Relaxed point defects in OsMg8Tl3F27N6H24 (R-3)

Each is one defect in a periodic cell, named by the atoms that it adds and removes. Nearby atoms may have rearranged, and its site needn't be the most stable one. Unless it was free, the lattice is the bulk crystal's, which may come from another functional.

Tl in place of one F atom (F26H24Mg8N6OsTl4, charge +2), loosely relaxed in r2SCAN:
69
Lattice="-5.01 2.8925 7.0075 -5.01 -2.8925 -7.0075 0 -5.7851 7.0075" pbc="T T T"
F -2.592 -1.461 -3.534
F -5.027 -5.724 -3.424
Tl -4.727 -3.148 -3.087
H -6.518 -0.987 -1.373
H -5.912 -5.232 -1.268
H -2.51 -2.47 -1.296
F -6.615 -2.881 -1.226
F -4.173 -1.519 -1.214
F -4.224 -4.346 -1.091
Mg -5.016 -2.865 0.068
H -3.015 -0.28 0.253
H -3.687 -6.236 0.38
H -8.543 -2.181 0.402
H -7.536 -3.405 0.847
H -3.172 -4.733 0.943
H -4.534 -0.512 0.932
F -0.775 -1.722 1.02
F -5.938 -4.273 1.128
N -8.356 -2.866 1.138
N -3.589 -0.121 1.091
F -8.211 -0.043 1.067
N -3.277 -5.73 1.174
F -3.336 -2.949 1.175
F -5.864 -1.435 1.184
Tl -6.072 -7.7 1.842
H -3.213 -0.628 1.908
H -3.879 -5.789 2
H -8.155 -2.371 2.014
Mg -1.652 -2.951 2.328
Mg -6.655 0.034 2.362
Mg -6.906 -5.241 2.451
F -2.45 -1.335 3.331
F -5.124 -5.745 3.354
F -7.502 -7.112 3.456
F -2.526 -4.32 3.546
F -7.541 -1.426 3.525
F -4.989 -0.001 3.536
Tl -4.949 -2.798 3.592
F -7.627 -4.167 3.704
Mg -3.415 -5.803 4.626
Mg -3.276 -0.083 4.663
Mg -8.352 -2.826 4.806
H -1.933 -3.379 4.892
H -6.026 0.131 4.999
H -7.189 -5.322 5.119
F -4.012 1.394 5.732
F -1.801 -5.945 5.828
F -4.241 -4.399 5.841
N -1.706 -2.966 5.807
N -6.621 -0.052 5.814
N -6.644 -5.779 5.85
H -5.734 -5.304 5.927
F -9.124 -4.255 5.913
F -6.673 -2.796 5.901
F -4.066 -1.51 5.854
H -6.736 -1.07 5.91
H -2.524 -2.451 6.151
H -1.463 -3.745 6.428
H -7.159 -5.703 6.738
H -6.179 0.314 6.667
Os -4.972 2.801 6.927
Mg -5.011 -2.896 7.029
F -5.856 -4.286 8.238
F -3.301 -2.933 8.217
H -4.175 -0.576 8.25
H -3.703 -4.905 8.289
F -5.733 -1.475 8.254
H -7.372 -3.259 8.38
Tl -5.126 -2.884 10.567

Tl in place of one F atom (F26H24Mg8N6OsTl4, charge +4, atomic moments summing to 2 μB), loosely relaxed in r2SCAN:
69
Lattice="-5.01 2.8925 7.0075 -5.01 -2.8925 -7.0075 0 -5.7851 7.0075" pbc="T T T"
F -2.608 -1.479 -3.515
F -5.039 -5.687 -3.4
Tl -4.679 -3.168 -2.951
H -6.529 -0.981 -1.277
F -6.587 -2.825 -1.223
H -2.437 -2.473 -1.178
F -4.083 -1.514 -1.19
H -5.906 -5.308 -1.089
F -4.213 -4.364 -1.075
Mg -5.009 -2.832 0.154
H -3.172 -0.359 0.237
H -3.765 -6.061 0.347
H -8.375 -2.292 0.333
H -7.468 -3.499 0.93
H -3.137 -4.671 1.017
F -0.651 -1.674 0.982
H -4.628 -0.395 1.007
F -8.415 -0.058 1.027
F -5.912 -4.301 1.128
N -8.294 -2.924 1.127
N -3.643 -0.091 1.1
N -3.302 -5.676 1.17
F -3.29 -2.9 1.198
F -5.935 -1.391 1.199
H -3.266 -0.617 1.904
Tl -6.041 -7.823 2.037
H -3.912 -5.763 1.987
H -8.142 -2.385 1.988
Mg -6.909 -5.279 2.423
Mg -1.646 -2.961 2.383
Mg -6.621 0.032 2.446
F -5.151 -5.821 3.3
F -2.375 -1.245 3.278
F -7.521 -7.106 3.434
F -7.585 -1.414 3.526
F -2.499 -4.353 3.563
Tl -4.972 -2.811 3.573
F -4.973 0.014 3.557
F -7.672 -4.235 3.69
Mg -3.471 -5.8 4.536
Mg -3.262 -0.046 4.63
Mg -8.366 -2.874 4.764
H -1.81 -3.513 5.008
H -6.004 0.088 5.009
H -7.176 -5.35 5.09
F -3.975 1.512 5.682
N -6.59 -5.746 5.828
H -5.66 -5.303 5.789
F -4.2 -4.421 5.802
N -1.784 -2.915 5.843
H -2.575 -2.25 5.805
F -4.072 -1.466 5.808
H -6.782 -1.144 5.822
N -6.585 -0.133 5.827
F -1.606 -5.915 5.912
F -9.264 -4.345 5.924
F -6.71 -2.856 5.873
H -6.985 -5.515 6.738
H -1.953 -3.473 6.677
H -6.069 0.059 6.687
Os -4.979 2.762 6.922
Mg -5.024 -2.911 6.974
H -3.631 -4.858 8.245
F -5.95 -4.305 8.209
F -3.28 -3.018 8.177
F -5.71 -1.44 8.215
H -4.142 -0.599 8.206
H -7.423 -3.284 8.32
Tl -5.105 -2.881 10.385

Tl in place of one F atom (F26H24Mg8N6OsTl4, charge -2), loosely relaxed in r2SCAN:
69
Lattice="-5.01 2.8925 7.0075 -5.01 -2.8925 -7.0075 0 -5.7851 7.0075" pbc="T T T"
Tl -4.807 -3.183 -3.341
H -6.537 -0.883 -1.73
H -2.63 -2.691 -1.626
H -5.947 -5.053 -1.392
F -6.619 -2.895 -1.247
F -4.191 -1.478 -1.2
F -4.185 -4.477 -0.715
Mg -5.012 -2.855 0.003
H -2.817 -0.056 0.316
H -3.626 -6.392 0.556
H -3.168 -4.845 0.895
F -0.879 -1.737 0.95
H -4.311 -0.458 1.007
F -8.078 -0.183 0.955
H -7.533 -3.237 1.062
N -8.49 -2.865 1.145
F -5.705 -1.329 1.069
F -3.359 -2.909 1.212
N -3.39 -0.02 1.176
N -3.254 -5.778 1.303
F -6.091 -3.972 1.271
Tl -5.821 -7.297 1.637
H -8.47 -2.113 1.83
H -2.924 -0.55 1.921
H -3.898 -5.714 2.105
Mg -1.673 -3.021 2.291
Mg -6.601 0 2.296
Mg -7.098 -5.325 2.388
F -7.287 -1.517 3.348
F -2.422 -1.475 3.362
F -4.966 -0.072 3.437
Tl -4.982 -2.869 3.52
F -7.542 1.385 3.487
F -4.919 -5.462 3.624
F -2.49 -4.359 3.579
F -7.625 -4.128 3.698
Mg -3.217 -0.144 4.552
Mg -3.381 -5.809 4.698
Mg -8.464 -2.674 4.734
H -1.668 -3.55 5.04
H -5.998 0.103 5.036
H -7.137 -5.119 5.158
N -6.723 -0.084 5.734
N -6.619 -5.769 5.754
N -1.653 -2.868 5.799
F -6.678 -2.786 5.829
F -4.06 -1.702 5.764
F -4.207 0.774 5.81
F -1.889 -5.927 5.926
H -5.688 -5.377 5.937
F -8.961 -4.196 5.93
H -2.584 -2.427 5.863
H -6.722 -1.094 5.927
F -4.212 -4.416 5.977
H -7.138 -5.891 6.637
H -6.486 0.431 6.598
H -1.417 -3.342 6.735
Os -4.919 2.766 6.846
Mg -5.084 -2.918 7.015
H -3.793 0.384 7.221
F -5.943 -1.487 8.095
F -5.904 -4.327 8.166
F -3.635 -2.715 8.285
H -4.129 -0.701 8.449
H -3.519 -4.832 8.472
H -7.353 -3.235 8.615
F -5.078 -0.245 10.451
F -2.833 -4.192 10.703
Tl -5.057 -2.988 10.939

Tl in place of one F atom (F26H24Mg8N6OsTl4, charge +1, atomic moments summing to 0.9 μB), loosely relaxed in r2SCAN:
69
Lattice="-5.01 2.8925 7.0075 -5.01 -2.8925 -7.0075 0 -5.7851 7.0075" pbc="T T T"
F -5.04 -5.721 -3.45
Tl -4.869 -3.086 -3.224
H -2.547 -2.5 -1.354
H -6.544 -0.979 -1.448
H -5.941 -5.199 -1.274
F -6.586 -2.942 -1.232
F -4.188 -1.53 -1.205
F -4.256 -4.34 -1.089
Mg -5.035 -2.877 0.083
H -8.568 -2.359 0.329
H -2.932 -0.224 0.285
H -3.645 -6.214 0.392
H -3.128 -4.702 0.926
H -7.513 -3.455 1.002
F -0.798 -1.709 0.977
H -4.434 -0.486 0.997
F -8.185 -0.091 1.007
N -3.494 -0.08 1.134
N -3.25 -5.69 1.185
F -5.972 -4.258 1.221
F -3.328 -2.953 1.154
N -8.366 -2.915 1.174
F -5.826 -1.411 1.175
Tl -5.891 -7.368 1.591
H -3.071 -0.574 1.933
H -3.861 -5.703 2.008
H -8.22 -2.305 1.983
Mg -1.638 -2.949 2.3
Mg -6.68 0.023 2.347
Mg -6.97 -5.364 2.562
F -2.45 -1.403 3.341
F -2.614 -7.233 3.447
F -5.063 -5.585 3.532
F -2.518 -4.308 3.536
F -7.569 -1.398 3.505
F -5.024 -0.014 3.514
Tl -4.983 -2.826 3.567
F -7.626 -4.13 3.707
Mg -3.43 -5.794 4.644
Mg -3.258 -0.122 4.613
H -1.948 -3.307 4.823
Mg -8.377 -2.772 4.768
H -6.04 0.11 4.979
H -7.185 -5.271 5.16
F -1.846 -5.966 5.809
N -1.714 -2.964 5.765
F -4.063 -1.591 5.825
N -6.648 -0.058 5.788
F -4.011 1.086 5.841
N -6.642 -5.789 5.85
H -5.722 -5.341 5.948
F -4.227 -4.406 5.905
F -9.067 -4.222 5.899
F -6.693 -2.782 5.9
H -6.745 -1.074 5.91
H -2.545 -2.509 6.163
H -1.429 -3.792 6.303
H -6.22 0.345 6.633
H -7.153 -5.764 6.746
Os -4.962 2.775 6.814
Mg -5.026 -2.905 7.036
F -5.888 -4.291 8.237
F -5.776 -1.482 8.237
H -3.601 -4.865 8.342
F -3.408 -2.892 8.264
H -4.157 -0.644 8.344
H -7.354 -3.225 8.422
F -2.643 -4.225 10.601
Tl -5.099 -2.936 10.664

Tl in place of one F atom (F26H24Mg8N6OsTl4, charge +3, atomic moments summing to 1 μB), loosely relaxed in r2SCAN:
69
Lattice="-5.01 2.8925 7.0075 -5.01 -2.8925 -7.0075 0 -5.7851 7.0075" pbc="T T T"
F -2.593 -1.471 -3.526
F -5.038 -5.714 -3.407
Tl -4.703 -3.16 -3.029
H -6.529 -1.001 -1.311
F -6.597 -2.851 -1.222
H -2.455 -2.458 -1.213
F -4.106 -1.521 -1.188
H -5.902 -5.296 -1.109
F -4.225 -4.365 -1.075
Mg -5.002 -2.851 0.117
H -8.428 -2.262 0.331
H -3.09 -0.319 0.253
H -3.758 -6.113 0.378
H -7.486 -3.471 0.899
H -3.139 -4.693 1.008
F -0.676 -1.675 1.001
H -4.584 -0.445 0.976
F -8.305 -0.075 1.046
F -5.916 -4.293 1.133
N -8.313 -2.906 1.115
N -3.618 -0.098 1.101
N -3.292 -5.695 1.185
F -3.292 -2.919 1.186
F -5.893 -1.419 1.189
Tl -6.057 -7.72 1.924
H -3.243 -0.612 1.914
H -3.884 -5.771 2.017
H -8.153 -2.374 1.979
Mg -6.903 -5.255 2.447
Mg -1.637 -2.952 2.364
Mg -6.665 0.02 2.388
F -5.13 -5.784 3.337
F -2.415 -1.281 3.302
F -7.504 -7.104 3.456
F -7.567 -1.434 3.522
F -4.992 0.004 3.527
F -2.5 -4.339 3.558
Tl -4.96 -2.811 3.574
F -7.662 -4.213 3.71
Mg -3.402 -5.804 4.605
Mg -3.276 -0.039 4.635
Mg -8.372 -2.857 4.785
H -1.801 -3.496 4.983
H -6.02 0.113 4.986
H -7.191 -5.363 5.099
F -4.001 1.441 5.71
F -1.684 -5.925 5.845
N -6.618 -5.774 5.838
H -5.698 -5.311 5.842
F -4.216 -4.411 5.827
N -1.772 -2.92 5.832
H -2.577 -2.272 5.83
F -4.074 -1.483 5.813
H -6.763 -1.112 5.844
N -6.59 -0.097 5.813
F -9.233 -4.316 5.931
F -6.704 -2.832 5.889
H -1.889 -3.52 6.645
H -7.073 -5.612 6.738
H -6.08 0.156 6.661
Os -4.986 2.789 6.94
Mg -5.023 -2.906 6.997
F -5.919 -4.298 8.21
F -3.286 -2.982 8.201
F -5.717 -1.446 8.222
H -4.151 -0.593 8.207
H -3.66 -4.87 8.265
H -7.406 -3.289 8.334
Tl -5.111 -2.908 10.469

Tl in place of one F atom (F26H24Mg8N6OsTl4, charge -1, atomic moments summing to 0.5 μB), loosely relaxed in r2SCAN:
69
Lattice="-5.01 2.8925 7.0075 -5.01 -2.8925 -7.0075 0 -5.7851 7.0075" pbc="T T T"
F -2.577 -1.475 -3.542
Tl -4.885 -3.023 -3.418
H -6.564 -0.899 -1.629
H -2.6 -2.592 -1.501
H -5.983 -5.044 -1.427
F -6.601 -2.918 -1.25
F -4.194 -1.493 -1.19
F -4.219 -4.427 -0.914
Mg -5.029 -2.873 0.025
H -2.86 -0.13 0.296
H -3.624 -6.302 0.456
H -3.163 -4.763 0.917
F -0.829 -1.728 0.97
H -4.35 -0.476 1.011
F -8.118 -0.189 0.998
H -7.485 -3.365 1.104
F -5.748 -1.371 1.132
N -3.264 -5.731 1.239
N -8.416 -2.931 1.181
F -3.338 -2.941 1.171
N -3.423 -0.044 1.156
F -6.015 -4.086 1.287
Tl -5.864 -7.25 1.446
H -8.367 -2.197 1.886
H -2.964 -0.549 1.923
H -3.905 -5.723 2.043
Mg -1.646 -2.987 2.284
Mg -6.636 0.004 2.332
Mg -7.052 -5.44 2.577
F -2.433 -1.437 3.336
F -2.506 -4.341 3.543
Tl -5.004 -2.87 3.526
F -7.434 -1.449 3.452
F -4.994 -0.044 3.474
F -4.998 -5.507 3.635
F -7.591 -4.105 3.706
Mg -3.233 -0.143 4.572
Mg -3.406 -5.799 4.686
Mg -8.419 -2.717 4.739
H -1.804 -3.423 4.847
H -6.015 0.099 5.016
H -7.152 -5.125 5.254
N -1.706 -2.853 5.692
N -6.617 -5.773 5.836
F -4.074 -1.684 5.792
N -6.694 -0.071 5.763
F -1.87 -5.98 5.865
F -8.949 -4.232 5.895
F -6.68 -2.78 5.874
H -2.614 -2.403 5.893
H -6.741 -1.087 5.922
F -4.135 0.808 5.86
H -5.679 -5.385 5.984
F -4.199 -4.414 5.971
H -1.431 -3.472 6.493
H -6.364 0.397 6.621
H -7.116 -5.876 6.732
Os -4.908 2.737 6.83
Mg -5.055 -2.918 7.052
H -3.684 0.354 7.264
F -5.914 -4.325 8.199
F -5.882 -1.488 8.159
F -3.575 -2.8 8.345
H -3.544 -4.84 8.409
H -7.364 -3.219 8.529
H -4.103 -0.734 8.457
F -5.045 -0.08 10.507
F -2.765 -4.177 10.736
Tl -5.076 -2.961 10.856

Tl in place of one N atom (F27H24Mg8N5OsTl4, charge -2), loosely relaxed in r2SCAN:
69
Lattice="-5.01 2.8925 7.0075 -5.01 -2.8925 -7.0075 0 -5.7851 7.0075" pbc="T T T"
Tl -5.032 -2.967 -3.704
F -4.446 -4.406 -1.59
H -5.85 -5.236 -1.389
H -6.537 -1.12 -1.334
F -6.63 -2.869 -1.217
F -4.144 -1.567 -1.182
Mg -4.857 -3.017 -0.031
H -3.105 -4.332 0.173
H -8.382 -2.384 0.298
H -2.772 -0.201 0.329
Tl -3.232 -6.208 0.974
F -6.011 -4.396 1.05
H -7.438 -3.578 0.998
H -4.254 -0.492 1.033
F -6.068 -7.269 1.095
N -8.277 -2.995 1.11
F -5.784 -1.518 1.133
F -8.21 -0.36 1.117
F -0.842 -1.621 1.179
N -3.34 -0.051 1.166
F -3.384 -2.557 1.39
H -8.158 -2.413 1.939
H -3.922 -4.283 1.954
H -2.889 -0.518 1.958
Mg -6.744 -5.854 2.332
Mg -1.697 -3.151 2.292
Mg -6.616 -0.116 2.325
H -4.306 -4.744 2.399
F -7.53 -1.568 3.427
F -7.507 -4.426 3.47
F -2.403 -1.438 3.509
F -4.978 -0.117 3.495
F -2.502 1.369 3.466
F -5.128 -5.927 3.583
Tl -5.064 -2.831 3.567
F -7.522 1.212 3.617
F -2.692 -4.129 3.914
Mg -8.397 -2.978 4.567
Mg -3.267 -0.069 4.609
Mg -3.436 -5.887 4.665
H -7.164 -5.498 4.993
H -2.007 -3.454 5.097
H -7.135 0.319 5.077
H -5.856 -0.657 5.545
F -9.261 -4.414 5.606
F -6.656 -3.044 5.743
N -6.708 -5.901 5.815
F -1.811 -5.842 5.828
F -4.085 -1.569 5.752
F -4.306 -4.522 5.902
N -1.663 -2.894 5.895
N -6.659 -0.122 5.868
F -4.074 1.239 5.857
H -5.818 -5.41 5.971
H -2.413 -2.262 6.168
H -7.341 -0.779 6.457
H -6.303 0.602 6.499
H -7.316 -5.801 6.634
H -1.415 -3.498 6.684
Mg -5.01 -3.001 6.962
Os -5.012 2.789 6.966
F -5.547 -1.374 7.924
F -5.765 -4.504 8.15
F -3.383 -3.02 8.161
H -4.123 -0.673 8.193
H -3.438 -4.831 8.329
H -6.895 -2.473 9.301
F -5.026 -0.198 10.369
Tl -5.158 -2.986 10.481

Tl in place of one N atom (F27H24Mg8N5OsTl4, charge -1, atomic moments summing to 0.7 μB), loosely relaxed in r2SCAN:
69
Lattice="-5.01 2.8925 7.0075 -5.01 -2.8925 -7.0075 0 -5.7851 7.0075" pbc="T T T"
Tl -4.988 -2.891 -3.639
F -4.409 -4.262 -1.508
H -5.886 -5.159 -1.374
H -6.528 -1.063 -1.445
F -6.68 -2.83 -1.223
F -4.196 -1.465 -1.189
Mg -4.959 -2.919 -0.064
H -3.082 -4.837 0.067
H -8.488 -2.401 0.327
H -2.778 -0.189 0.32
Tl -3.378 -6.345 1.003
F -6.026 -4.369 1.036
H -7.495 -3.587 0.979
H -4.266 -0.508 1.013
F -6.15 -7.242 1.083
N -8.341 -3.018 1.127
F -3.259 -2.684 1.138
F -8.129 -0.39 1.114
N -3.359 -0.05 1.15
F -5.731 -1.527 1.173
F -0.797 -1.519 1.154
H -3.877 -4.259 1.862
H -8.195 -2.439 1.956
H -2.908 -0.481 1.961
Mg -6.771 -5.803 2.329
H -4.245 -4.695 2.34
Mg -1.662 -2.95 2.337
Mg -6.579 -0.125 2.368
F -7.473 -1.593 3.431
F -5.097 -5.896 3.534
F -7.524 -4.392 3.478
F -2.451 -1.418 3.457
F -4.956 -0.069 3.525
F -2.537 1.425 3.473
Tl -5.037 -2.841 3.589
F -2.457 -4.201 3.73
F -7.5 1.028 3.815
Mg -3.369 -5.887 4.626
Mg -8.375 -2.897 4.599
Mg -3.284 -0.015 4.617
H -7.138 -5.384 4.998
H -1.924 -3.446 5.027
H -7.067 0.225 5.137
F -9.269 -4.39 5.522
F -6.59 -3.07 5.706
H -5.743 -0.634 5.74
N -6.654 -5.852 5.77
F -4.202 -4.448 5.827
N -1.691 -2.854 5.842
F -4.135 -1.487 5.832
F -1.725 -5.813 5.855
H -5.74 -5.407 5.902
F -4.09 1.377 5.858
H -2.499 -2.261 6.041
N -6.633 -0.192 5.979
H -7.254 -0.91 6.424
H -7.204 -5.791 6.632
H -1.493 -3.437 6.661
H -6.45 0.534 6.674
Os -9.973 -5.77 6.991
Mg -5.038 -3.015 6.992
F -5.79 -4.537 8.091
F -3.43 -2.994 8.176
F -5.732 -1.472 8.157
H -3.475 -4.83 8.305
H -4.159 -0.72 8.259
H -7.26 -3.123 9.415
Tl -5.144 -2.974 10.433
F -4.992 -0.032 10.398

Tl in place of one N atom (F27H24Mg8N5OsTl4, charge +1, atomic moments summing to 0.8 μB), loosely relaxed in r2SCAN:
69
Lattice="-5.01 2.8925 7.0075 -5.01 -2.8925 -7.0075 0 -5.7851 7.0075" pbc="T T T"
Tl -5.05 -2.993 -3.525
F -7.505 -1.45 -3.465
F -2.547 -1.618 -3.369
F -4.454 -4.461 -1.377
H -6.514 -1.096 -1.378
H -5.934 -5.26 -1.303
H -2.483 -2.599 -1.29
F -6.663 -2.879 -1.158
F -4.11 -1.688 -1.082
H -2.994 -4.51 -0.22
Mg -5.036 -3.012 0.075
H -8.408 -2.39 0.332
H -2.73 -4.247 0.414
H -2.763 -0.26 0.484
H -7.511 -3.622 1.005
Tl -3.541 -6.438 1.059
N -8.316 -3.007 1.142
H -4.314 -0.568 1.056
F -6.21 -7.325 1.159
F -5.901 -4.468 1.162
F -5.82 -1.512 1.2
F -0.857 -1.499 1.16
F -8.208 -0.335 1.16
N -3.425 -0.089 1.239
F -3.458 -2.795 1.393
H -8.149 -2.425 1.966
H -3.024 -0.469 2.102
Mg -6.872 -5.826 2.292
Mg -1.714 -2.894 2.304
Mg -6.633 -0.081 2.375
H -3.824 -4.844 3.32
F -4.719 -5.612 3.43
F -0.103 -2.976 3.429
F -7.528 -4.407 3.471
Tl -5.17 -2.742 3.542
F -7.57 -1.525 3.485
F -2.466 -1.435 3.51
F -4.99 -0.006 3.548
F -2.851 -4.326 3.637
Mg -8.445 -2.973 4.557
Mg -3.28 -0.037 4.687
Mg -3.341 -6.051 4.919
H -7.185 -5.452 5.041
H -5.984 0.273 4.976
H -1.897 -3.569 5.071
F -9.237 -4.488 5.527
N -6.653 -5.879 5.806
F -6.728 -2.979 5.788
F -4.135 -1.536 5.825
H -6.551 -1.084 5.752
N -6.532 -0.06 5.774
F -1.701 -5.802 5.889
H -5.756 -5.385 5.924
F -4.249 -4.551 5.908
N -1.763 -2.947 5.862
H -2.604 -2.359 5.95
F -4.084 1.4 5.884
H -7.186 -5.813 6.677
H -1.636 -3.512 6.708
H -6.101 0.239 6.653
Os -9.979 -5.775 7.028
Mg -5.082 -2.992 6.992
F -5.892 -4.487 8.133
F -5.711 -1.351 8.107
F -3.484 -3.01 8.185
H -3.565 -4.864 8.326
H -4.175 -0.66 8.252
H -7.262 -2.703 9.007
Tl -5.132 -2.939 10.392
